Relaxed structures: Sc2VC2

In Sc2VC2, every V atom was replaced by Ti, Mo or W. Each began in the structure of Sc2VC2, and the atoms and the lattice relaxed within its symmetry.

Sc2VC2 (C2/c), relaxed in N12 (VASP):
{"group": "C2/c", "cell": {"a": 5.333, "b": 9.607, "c": 5.309, "beta": 107.1}, "sites": [["C", "8f", 0.224, 0.4199, 0.5014], ["Sc", "4e", 0, 0.0824, 0.75], ["Sc", "4e", 0, 0.2416, 0.25], ["V", "4e", 0, 0.4525, 0.75]]}

Sc2VC2 (C2/c), relaxed in r2SCAN+SOC (our DFT code):
{"group": "C2/c", "cell": {"a": 5.406, "b": 9.756, "c": 5.385, "beta": 107.02}, "sites": [["C", "8f", 0.223, 0.4207, 0.5001], ["Sc", "4e", 0, 0.0808, 0.75], ["Sc", "4e", 0, 0.2412, 0.25], ["V", "4e", 0, 0.4536, 0.75]]}

Sc2VC2 (C2/c), relaxed in HSE06 (our DFT code):
{"group": "C2/c", "cell": {"a": 5.378, "b": 9.742, "c": 5.36, "beta": 107.15}, "sites": [["C", "8f", 0.2216, 0.4211, 0.4993], ["Sc", "4e", 0, 0.0809, 0.75], ["Sc", "4e", 0, 0.2409, 0.25], ["V", "4e", 0, 0.4539, 0.75]]}

Sc2TiC2 (C2/c), relaxed in PBEsol (our DFT code):
{"group": "C2/c", "cell": {"a": 5.496, "b": 9.775, "c": 5.491, "beta": 107.98}, "sites": [["C", "8f", 0.2325, 0.4188, 0.5019], ["Sc", "4e", 0, 0.0759, 0.75], ["Sc", "4e", 0, 0.2458, 0.25], ["Ti", "4e", 0, 0.4445, 0.75]]}

Sc2TiC2 (C2/c), relaxed in r2SCAN+SOC (our DFT code):
{"group": "C2/c", "cell": {"a": 5.546, "b": 9.877, "c": 5.537, "beta": 107.99}, "sites": [["C", "8f", 0.2322, 0.4195, 0.5016], ["Sc", "4e", 0, 0.0753, 0.75], ["Sc", "4e", 0, 0.2461, 0.25], ["Ti", "4e", 0, 0.4453, 0.75]]}

Sc2TiC2 (C2/c), relaxed in HSE06 (our DFT code):
{"group": "C2/c", "cell": {"a": 5.533, "b": 9.839, "c": 5.521, "beta": 107.98}, "sites": [["C", "8f", 0.2313, 0.4198, 0.5016], ["Sc", "4e", 0, 0.0762, 0.75], ["Sc", "4e", 0, 0.2463, 0.25], ["Ti", "4e", 0, 0.445, 0.75]]}

Sc2MoC2 (C2/c), relaxed in PBEsol (our DFT code):
{"group": "C2/c", "cell": {"a": 5.434, "b": 9.681, "c": 5.445, "beta": 107.15}, "sites": [["C", "8f", 0.2309, 0.4168, 0.0001], ["Mo", "4e", 0, 0.451, 0.25], ["Sc", "4e", 0, 0.0836, 0.25], ["Sc", "4e", 0, 0.2402, 0.75]]}

Sc2MoC2 (C2/c), relaxed in r2SCAN+SOC (our DFT code):
{"group": "C2/c", "cell": {"a": 5.475, "b": 9.778, "c": 5.489, "beta": 107.07}, "sites": [["C", "8f", 0.2301, 0.4172, 0.999], ["Mo", "4e", 0, 0.452, 0.25], ["Sc", "4e", 0, 0.0829, 0.25], ["Sc", "4e", 0, 0.2395, 0.75]]}

Sc2MoC2 (C2/c), relaxed in HSE06 (our DFT code):
{"group": "C2/c", "cell": {"a": 5.452, "b": 9.762, "c": 5.46, "beta": 107.01}, "sites": [["C", "8f", 0.2298, 0.417, 0.9984], ["Mo", "4e", 0, 0.453, 0.25], ["Sc", "4e", 0, 0.0827, 0.25], ["Sc", "4e", 0, 0.2392, 0.75]]}

Sc2WC2 (C2/c), relaxed in PBEsol (our DFT code):
{"group": "C2/c", "cell": {"a": 5.437, "b": 9.647, "c": 5.448, "beta": 107.03}, "sites": [["C", "8f", 0.2309, 0.4175, 0.0001], ["Sc", "4e", 0, 0.085, 0.25], ["Sc", "4e", 0, 0.2394, 0.75], ["W", "4e", 0, 0.4491, 0.25]]}

Sc2WC2 (C2/c), relaxed in N12 (VASP):
{"group": "C2/c", "cell": {"a": 5.405, "b": 9.59, "c": 5.415, "beta": 107.1}, "sites": [["C", "8f", 0.2318, 0.4173, 0.0005], ["Sc", "4e", 0, 0.0852, 0.25], ["Sc", "4e", 0, 0.24, 0.75], ["W", "4e", 0, 0.4486, 0.25]]}

Sc2WC2 (C2/c), relaxed in r2SCAN+SOC (our DFT code):
{"group": "C2/c", "cell": {"a": 5.47, "b": 9.742, "c": 5.483, "beta": 106.89}, "sites": [["C", "8f", 0.2296, 0.418, 0.9993], ["Sc", "4e", 0, 0.0844, 0.25], ["Sc", "4e", 0, 0.2387, 0.75], ["W", "4e", 0, 0.4501, 0.25]]}

Sc2WC2 (C2/c), relaxed in HSE06 (our DFT code):
{"group": "C2/c", "cell": {"a": 5.452, "b": 9.73, "c": 5.466, "beta": 106.87}, "sites": [["C", "8f", 0.2299, 0.4175, 0.9988], ["Sc", "4e", 0, 0.0841, 0.25], ["Sc", "4e", 0, 0.2385, 0.75], ["W", "4e", 0, 0.4509, 0.25]]}

Sc2TiC2 (C2/c), held on the lattice of Sc2VC2, relaxed in r2SCAN (our DFT code):
{"group": "C2/c", "cell": {"a": 5.406, "b": 9.758, "c": 5.384, "beta": 107.02}, "sites": [["C", "8f", 0.233, 0.4185, 0.502], ["Sc", "4e", 0, 0.0781, 0.75], ["Sc", "4e", 0, 0.2461, 0.25], ["Ti", "4e", 0, 0.443, 0.75]]}

Sc2TiC2 (C2/c), held on the lattice of Sc2VC2, relaxed in PBEsol (our DFT code):
{"group": "C2/c", "cell": {"a": 5.365, "b": 9.657, "c": 5.341, "beta": 107.02}, "sites": [["C", "8f", 0.2335, 0.4181, 0.5021], ["Sc", "4e", 0, 0.0789, 0.75], ["Sc", "4e", 0, 0.2459, 0.25], ["Ti", "4e", 0, 0.442, 0.75]]}

Sc2TiC2 (C2/c), held on the lattice of Sc2VC2, relaxed in r2SCAN+SOC (our DFT code):
{"group": "C2/c", "cell": {"a": 5.406, "b": 9.756, "c": 5.385, "beta": 107.02}, "sites": [["C", "8f", 0.233, 0.4185, 0.502], ["Sc", "4e", 0, 0.0782, 0.75], ["Sc", "4e", 0, 0.2461, 0.25], ["Ti", "4e", 0, 0.4429, 0.75]]}

Sc2TiC2 (C2/c), held on the lattice of Sc2VC2, relaxed in HSE06 (our DFT code):
{"group": "C2/c", "cell": {"a": 5.378, "b": 9.742, "c": 5.36, "beta": 107.15}, "sites": [["C", "8f", 0.2324, 0.4187, 0.502], ["Sc", "4e", 0, 0.0788, 0.75], ["Sc", "4e", 0, 0.2463, 0.25], ["Ti", "4e", 0, 0.4427, 0.75]]}
